Relaxed structures from a DFT study of the gas-phase addition OsO4 + BH3 → OsH(O)3(BH2O)

They can include metastable forms and fragments. Learned potentials proposed many of the starting structures.

A free molecule (4 O and 1 Os atoms, singlet), relaxed in ωB97X-D3(BJ):
5
pbc="F F F"
Os 0 0 0
O 0.147 1.67 -0.166
O 1.378 -0.749 -0.617
O -0.17 -0.39 1.631
O -1.355 -0.532 -0.849

A free molecule (1 B, 3 H, 4 O and 1 Os atoms, singlet), relaxed in ωB97X-D3(BJ):
9
pbc="F F F"
Os 0.333 0.293 -1.167
B -0.643 -0.25 1.647
H -1.425 0.034 2.513
H 0.191 -1.112 1.799
O -0.716 0.423 0.486
H 0.947 -0.817 -0.148
O -1.065 -0.102 -2.014
O 0.818 1.892 -0.977
O 1.56 -0.36 -2.14

An intermediate (1 B, 3 H, 4 O and 1 Os atoms, singlet), relaxed in ωB97X-D3(BJ):
9
pbc="F F F"
Os 0.265 0.985 -0.397
O 0.366 2.596 0.083
O 1.815 0.556 -0.887
O -0.298 0.311 1.162
O -0.835 0.955 -1.669
B -0.356 -1.137 0.63
H 0.033 -0.951 -0.596
H -1.494 -1.509 0.543
H 0.504 -1.806 1.132
